Relaxed structures from a DFT study of (CH3)3CN adsorbed on Mo(111)

They can include metastable forms and reference structures, such as a clean host or a free molecule. Learned potentials proposed many of the starting structures, and made any amorphous part.

A slab (C4H9Mo84N), relaxed in rev-vdW-DF2 with the first 42 atoms held:
98
Lattice="11.7814 0 0 -5.8907 10.203 0 0 0 27.5" pbc="T T F"
Mo 9.257 0.486 6
Mo 1.683 1.943 6
Mo 5.891 3.401 6
Mo -1.683 4.859 6
Mo 2.525 6.316 6
Mo 6.732 7.774 6
Mo -0.841 9.231 6
Mo 6.732 0.972 6.909
Mo -0.841 2.429 6.909
Mo 3.366 3.887 6.909
Mo 7.574 5.344 6.909
Mo 0 6.802 6.909
Mo 4.208 8.26 6.909
Mo -3.366 9.717 6.909
Mo 0 0 7.818
Mo 4.208 1.458 7.818
Mo 8.415 2.915 7.818
Mo 0.842 4.373 7.818
Mo 5.049 5.83 7.818
Mo -2.525 7.288 7.818
Mo 1.683 8.745 7.818
Mo 9.257 0.486 8.727
Mo 1.683 1.943 8.727
Mo 5.891 3.401 8.727
Mo -1.683 4.859 8.727
Mo 2.525 6.316 8.727
Mo 6.732 7.774 8.727
Mo -0.841 9.231 8.727
Mo 6.732 0.972 9.636
Mo -0.841 2.429 9.636
Mo 3.366 3.887 9.636
Mo 7.574 5.344 9.636
Mo 0 6.802 9.636
Mo 4.208 8.26 9.636
Mo -3.366 9.717 9.636
Mo 0 0 10.545
Mo 4.208 1.458 10.545
Mo 8.415 2.915 10.545
Mo 0.842 4.373 10.545
Mo 5.049 5.83 10.545
Mo -2.525 7.288 10.545
Mo 1.683 8.745 10.545
Mo 9.26 0.487 11.465
Mo 1.683 1.944 11.467
Mo 5.893 3.4 11.466
Mo -1.683 4.86 11.468
Mo 2.523 6.315 11.467
Mo 6.731 7.775 11.466
Mo -0.843 9.233 11.464
Mo 6.729 0.972 12.39
Mo -0.84 2.422 12.399
Mo 3.361 3.88 12.397
Mo 7.58 5.345 12.397
Mo -0.007 6.796 12.397
Mo 4.206 8.257 12.391
Mo -3.374 9.728 12.357
Mo 0.019 0.002 13.302
Mo 4.183 1.444 13.298
Mo 8.412 2.915 13.291
Mo 0.836 4.377 13.298
Mo 5.043 5.823 13.292
Mo -2.538 7.312 13.298
Mo 1.683 8.742 13.29
Mo 6.736 7.776 14.224
Mo -0.859 9.23 14.218
Mo 9.258 0.485 14.28
Mo 1.681 1.94 14.293
Mo 5.88 3.398 14.267
Mo -1.69 4.86 14.277
Mo 2.516 6.32 14.281
Mo 6.717 0.959 15.012
Mo -0.843 2.422 15.029
Mo 3.363 3.878 15.032
Mo 7.575 5.344 15.025
Mo -0.016 6.805 15.027
Mo 4.219 8.249 15.015
Mo -3.375 9.722 15.128
Mo 8.408 2.903 15.74
Mo 0.83 4.371 15.745
Mo 5.03 5.822 15.741
Mo 1.689 8.752 15.735
Mo 11.701 0 15.772
Mo 4.266 1.536 15.791
Mo -2.542 7.311 15.84
N -3.067 8.903 16.926
H 3.039 1.253 17.83
H 4.632 0.346 17.977
H 0.92 0.148 18.204
C -3.042 9.345 18.313
C 3.61 0.477 18.39
H 6.716 8.62 18.677
H -1.306 8.133 18.821
C -4.487 9.548 18.798
H -2.873 7.324 19.101
C -2.338 8.285 19.174
H 3.719 0.852 19.42
H -4.523 9.858 19.854
H -2.307 8.582 20.233

A slab (C4H9Mo84N), relaxed in rev-vdW-DF2 with the first 42 atoms held:
98
Lattice="11.7814 0 0 -5.8907 10.203 0 0 0 27.5" pbc="T T F"
Mo 9.257 0.486 6
Mo 1.683 1.943 6
Mo 5.891 3.401 6
Mo -1.683 4.859 6
Mo 2.525 6.316 6
Mo 6.732 7.774 6
Mo -0.841 9.231 6
Mo 6.732 0.972 6.909
Mo -0.841 2.429 6.909
Mo 3.366 3.887 6.909
Mo 7.574 5.344 6.909
Mo 0 6.802 6.909
Mo 4.208 8.26 6.909
Mo -3.366 9.717 6.909
Mo 0 0 7.818
Mo 4.208 1.458 7.818
Mo 8.415 2.915 7.818
Mo 0.842 4.373 7.818
Mo 5.049 5.83 7.818
Mo -2.525 7.288 7.818
Mo 1.683 8.745 7.818
Mo 9.257 0.486 8.727
Mo 1.683 1.943 8.727
Mo 5.891 3.401 8.727
Mo -1.683 4.859 8.727
Mo 2.525 6.316 8.727
Mo 6.732 7.774 8.727
Mo -0.841 9.231 8.727
Mo 6.732 0.972 9.636
Mo -0.841 2.429 9.636
Mo 3.366 3.887 9.636
Mo 7.574 5.344 9.636
Mo 0 6.802 9.636
Mo 4.208 8.26 9.636
Mo -3.366 9.717 9.636
Mo 0 0 10.545
Mo 4.208 1.458 10.545
Mo 8.415 2.915 10.545
Mo 0.842 4.373 10.545
Mo 5.049 5.83 10.545
Mo -2.525 7.288 10.545
Mo 1.683 8.745 10.545
Mo 9.256 0.484 11.466
Mo 1.682 1.945 11.467
Mo 5.891 3.404 11.465
Mo -1.682 4.86 11.467
Mo 2.523 6.317 11.464
Mo 6.732 7.775 11.466
Mo -0.841 9.231 11.465
Mo 6.733 0.966 12.389
Mo -0.839 2.425 12.389
Mo 3.365 3.886 12.4
Mo 7.576 5.348 12.398
Mo 0.013 6.796 12.36
Mo 4.202 8.255 12.395
Mo -3.369 9.704 12.396
Mo 11.779 0 13.289
Mo 4.2 1.461 13.294
Mo 8.405 2.911 13.289
Mo 0.837 4.396 13.301
Mo 5.05 5.83 13.296
Mo -2.504 7.284 13.299
Mo 1.667 8.721 13.296
Mo -1.689 4.87 14.226
Mo -0.847 9.218 14.221
Mo 9.249 0.478 14.274
Mo 1.677 1.949 14.277
Mo 5.886 3.406 14.278
Mo 2.515 6.321 14.293
Mo 6.728 7.775 14.278
Mo 6.717 0.957 15.014
Mo -0.856 2.441 15.01
Mo 3.356 3.894 15.032
Mo 7.576 5.347 15.028
Mo 4.194 8.262 15.028
Mo -3.374 9.71 15.023
Mo 0 6.796 15.131
Mo 11.766 0.004 15.74
Mo 4.199 1.463 15.737
Mo 8.412 2.889 15.736
Mo 5.048 5.83 15.745
Mo 0.85 4.298 15.769
Mo -2.511 7.281 15.842
Mo 1.743 8.824 15.793
N -0.861 6.996 16.926
H 1.634 7.571 17.821
H 0.518 9.03 17.963
H 0.817 5.318 18.228
C -0.431 7.101 18.313
C 0.79 8.036 18.381
H -0.882 5.007 18.718
C -0.038 5.704 18.821
H -1.868 8.666 18.79
H -2.456 7.009 19.103
C -1.578 7.671 19.163
H 1.15 8.202 19.408
H 0.278 5.729 19.876
H -1.287 7.762 20.221

A slab (C4H9Mo84N), relaxed in rev-vdW-DF2 with the first 42 atoms held:
98
Lattice="11.7814 0 0 -5.8907 10.203 0 0 0 27.5" pbc="T T F"
Mo 9.257 0.486 6
Mo 1.683 1.943 6
Mo 5.891 3.401 6
Mo -1.683 4.859 6
Mo 2.525 6.316 6
Mo 6.732 7.774 6
Mo -0.841 9.231 6
Mo 6.732 0.972 6.909
Mo -0.841 2.429 6.909
Mo 3.366 3.887 6.909
Mo 7.574 5.344 6.909
Mo 0 6.802 6.909
Mo 4.208 8.26 6.909
Mo -3.366 9.717 6.909
Mo 0 0 7.818
Mo 4.208 1.458 7.818
Mo 8.415 2.915 7.818
Mo 0.842 4.373 7.818
Mo 5.049 5.83 7.818
Mo -2.525 7.288 7.818
Mo 1.683 8.745 7.818
Mo 9.257 0.486 8.727
Mo 1.683 1.943 8.727
Mo 5.891 3.401 8.727
Mo -1.683 4.859 8.727
Mo 2.525 6.316 8.727
Mo 6.732 7.774 8.727
Mo -0.841 9.231 8.727
Mo 6.732 0.972 9.636
Mo -0.841 2.429 9.636
Mo 3.366 3.887 9.636
Mo 7.574 5.344 9.636
Mo 0 6.802 9.636
Mo 4.208 8.26 9.636
Mo -3.366 9.717 9.636
Mo 0 0 10.545
Mo 4.208 1.458 10.545
Mo 8.415 2.915 10.545
Mo 0.842 4.373 10.545
Mo 5.049 5.83 10.545
Mo -2.525 7.288 10.545
Mo 1.683 8.745 10.545
Mo 9.255 0.484 11.466
Mo 1.684 1.943 11.468
Mo 5.888 3.403 11.465
Mo -1.683 4.858 11.465
Mo 2.525 6.316 11.467
Mo 6.731 7.773 11.464
Mo -0.841 9.231 11.466
Mo 6.728 0.963 12.389
Mo -0.838 2.418 12.397
Mo 3.365 3.887 12.396
Mo 7.57 5.339 12.389
Mo 0.002 6.797 12.401
Mo 4.195 8.245 12.358
Mo -3.374 9.718 12.397
Mo 4.203 1.454 13.29
Mo 8.411 2.921 13.29
Mo 0.834 4.367 13.296
Mo 5.028 5.849 13.296
Mo -2.525 7.286 13.293
Mo 1.698 8.731 13.304
Mo 5.87 10.18 13.299
Mo 9.259 0.477 14.222
Mo 6.713 7.772 14.219
Mo 1.676 1.938 14.277
Mo 5.883 3.403 14.274
Mo -1.689 4.85 14.279
Mo 2.523 6.314 14.296
Mo -0.84 9.228 14.278
Mo 6.743 0.969 15.012
Mo -0.845 2.416 15.028
Mo 3.367 3.885 15.028
Mo 7.561 5.359 15.017
Mo 0.002 6.8 15.032
Mo -3.38 9.716 15.021
Mo 4.197 8.249 15.132
Mo 4.204 1.454 15.739
Mo 8.388 2.917 15.735
Mo 0.835 4.366 15.744
Mo -2.525 7.28 15.737
Mo 5.076 5.725 15.794
Mo 1.609 8.764 15.773
Mo 5.861 10.186 15.84
N 4.793 8.892 16.926
H 4.046 6.441 17.828
H 5.864 6.693 17.971
H 2.49 8.254 18.205
C 4.654 8.471 18.313
C 4.866 6.949 18.388
H 3.045 9.895 18.684
C 3.238 8.818 18.801
H -5.065 8.951 18.814
H 11.452 0.079 19.106
C 5.704 9.192 19.173
H 4.83 6.557 19.416
H 3.09 8.54 19.856
H 5.627 8.899 20.231

A slab (C4H9Mo84N), relaxed in rev-vdW-DF2 with the first 42 atoms held:
98
Lattice="11.7814 0 0 -5.8907 10.203 0 0 0 27.5" pbc="T T F"
Mo 9.257 0.486 6
Mo 1.683 1.943 6
Mo 5.891 3.401 6
Mo -1.683 4.859 6
Mo 2.525 6.316 6
Mo 6.732 7.774 6
Mo -0.841 9.231 6
Mo 6.732 0.972 6.909
Mo -0.841 2.429 6.909
Mo 3.366 3.887 6.909
Mo 7.574 5.344 6.909
Mo 0 6.802 6.909
Mo 4.208 8.26 6.909
Mo -3.366 9.717 6.909
Mo 0 0 7.818
Mo 4.208 1.458 7.818
Mo 8.415 2.915 7.818
Mo 0.842 4.373 7.818
Mo 5.049 5.83 7.818
Mo -2.525 7.288 7.818
Mo 1.683 8.745 7.818
Mo 9.257 0.486 8.727
Mo 1.683 1.943 8.727
Mo 5.891 3.401 8.727
Mo -1.683 4.859 8.727
Mo 2.525 6.316 8.727
Mo 6.732 7.774 8.727
Mo -0.841 9.231 8.727
Mo 6.732 0.972 9.636
Mo -0.841 2.429 9.636
Mo 3.366 3.887 9.636
Mo 7.574 5.344 9.636
Mo 0 6.802 9.636
Mo 4.208 8.26 9.636
Mo -3.366 9.717 9.636
Mo 0 0 10.545
Mo 4.208 1.458 10.545
Mo 8.415 2.915 10.545
Mo 0.842 4.373 10.545
Mo 5.049 5.83 10.545
Mo -2.525 7.288 10.545
Mo 1.683 8.745 10.545
Mo 9.253 0.491 11.452
Mo 1.679 1.939 11.475
Mo 5.889 3.391 11.461
Mo -1.678 4.869 11.467
Mo 2.522 6.315 11.464
Mo 6.738 7.774 11.464
Mo -0.841 9.231 11.473
Mo 4.21 8.247 12.32
Mo 6.72 0.959 12.384
Mo -0.836 2.429 12.387
Mo 3.362 3.875 12.398
Mo 7.574 5.344 12.393
Mo 0.007 6.808 12.423
Mo -3.375 9.717 12.422
Mo 4.196 1.444 13.306
Mo 8.405 2.935 13.279
Mo 0.828 4.373 13.304
Mo 5.052 5.81 13.273
Mo -2.514 7.299 13.316
Mo 1.712 8.742 13.314
Mo 5.862 10.179 13.313
Mo 9.235 0.518 14.153
Mo 1.651 1.918 14.291
Mo 5.877 3.392 14.27
Mo -1.686 4.876 14.28
Mo 2.506 6.312 14.251
Mo 6.742 7.781 14.254
Mo -0.827 9.221 14.287
Mo 6.739 0.953 15.015
Mo -0.859 2.407 15.017
Mo 3.352 3.882 15.022
Mo 7.56 5.348 15.024
Mo 4.241 8.145 14.964
Mo 0.037 6.833 15.069
Mo -3.413 9.721 15.062
Mo 4.189 1.444 15.748
Mo 8.395 2.919 15.725
Mo 0.833 4.362 15.746
Mo 5.085 5.717 15.793
Mo -2.508 7.283 15.755
Mo 1.946 8.902 15.842
Mo 5.573 10.166 15.84
N 3.916 9.084 16.796
H 3.842 6.469 17.656
H 5.589 7.081 17.664
C 4.594 7.116 18.167
C 4.084 8.57 18.177
H 1.991 7.965 18.373
H 6.09 9.406 18.415
H 10.652 0.302 18.912
C 2.722 8.623 18.885
C 5.1 9.457 18.911
H 2.331 9.653 18.883
H 4.732 6.708 19.182
H 2.787 8.276 19.929
H 5.246 9.135 19.954

A slab (C4H9Mo84N), relaxed in rev-vdW-DF2 with the first 42 atoms held:
98
Lattice="11.7814 0 0 -5.8907 10.203 0 0 0 27.5" pbc="T T F"
Mo 9.257 0.486 6
Mo 1.683 1.943 6
Mo 5.891 3.401 6
Mo -1.683 4.859 6
Mo 2.525 6.316 6
Mo 6.732 7.774 6
Mo -0.841 9.231 6
Mo 6.732 0.972 6.909
Mo -0.841 2.429 6.909
Mo 3.366 3.887 6.909
Mo 7.574 5.344 6.909
Mo 0 6.802 6.909
Mo 4.208 8.26 6.909
Mo -3.366 9.717 6.909
Mo 0 0 7.818
Mo 4.208 1.458 7.818
Mo 8.415 2.915 7.818
Mo 0.842 4.373 7.818
Mo 5.049 5.83 7.818
Mo -2.525 7.288 7.818
Mo 1.683 8.745 7.818
Mo 9.257 0.486 8.727
Mo 1.683 1.943 8.727
Mo 5.891 3.401 8.727
Mo -1.683 4.859 8.727
Mo 2.525 6.316 8.727
Mo 6.732 7.774 8.727
Mo -0.841 9.231 8.727
Mo 6.732 0.972 9.636
Mo -0.841 2.429 9.636
Mo 3.366 3.887 9.636
Mo 7.574 5.344 9.636
Mo 0 6.802 9.636
Mo 4.208 8.26 9.636
Mo -3.366 9.717 9.636
Mo 0 0 10.545
Mo 4.208 1.458 10.545
Mo 8.415 2.915 10.545
Mo 0.842 4.373 10.545
Mo 5.049 5.83 10.545
Mo -2.525 7.288 10.545
Mo 1.683 8.745 10.545
Mo 9.263 0.49 11.465
Mo 1.68 1.947 11.489
Mo 5.883 3.401 11.46
Mo -1.68 4.854 11.455
Mo 2.523 6.316 11.46
Mo 6.733 7.784 11.46
Mo -0.844 9.238 11.465
Mo 6.723 0.97 12.402
Mo -0.832 2.421 12.405
Mo 3.357 3.876 12.406
Mo 7.568 5.343 12.385
Mo 0.002 6.803 12.388
Mo 4.212 8.263 12.404
Mo -3.367 9.716 12.409
Mo 0.012 0.01 13.295
Mo 4.187 1.453 13.281
Mo 8.392 2.913 13.278
Mo 0.838 4.37 13.294
Mo 5.046 5.84 13.279
Mo -2.52 7.266 13.276
Mo 1.686 8.751 13.292
Mo 9.237 0.479 14.281
Mo 5.883 3.401 14.274
Mo -1.696 4.858 14.259
Mo 2.522 6.333 14.277
Mo 6.708 7.785 14.278
Mo -0.83 9.248 14.282
Mo 1.667 1.986 14.549
Mo 6.721 0.979 15.033
Mo -0.939 2.462 15.01
Mo 3.401 3.969 15.021
Mo 7.555 5.343 15.004
Mo 0.004 6.806 15.004
Mo 4.203 8.273 15.037
Mo -3.309 9.54 15.075
Mo 0.054 0.093 15.722
Mo 4.095 1.483 15.723
Mo 8.383 2.92 15.75
Mo 0.818 4.403 15.746
Mo 5.055 5.837 15.749
Mo 1.684 8.741 15.746
Mo -2.506 7.204 15.755
N 2.037 0.884 16.429
H 1.672 3.207 17.848
C 2.044 1.07 17.931
H 0.179 2.213 18.007
H 4.126 0.397 18.118
H 3.928 2.204 18.072
C 1.23 2.306 18.324
H -3.873 9.125 18.311
H -5.496 9.863 18.271
C 3.488 1.247 18.429
C -4.446 10.023 18.589
H 1.256 2.464 19.414
H 3.526 1.296 19.529
H -4.452 10.121 19.686
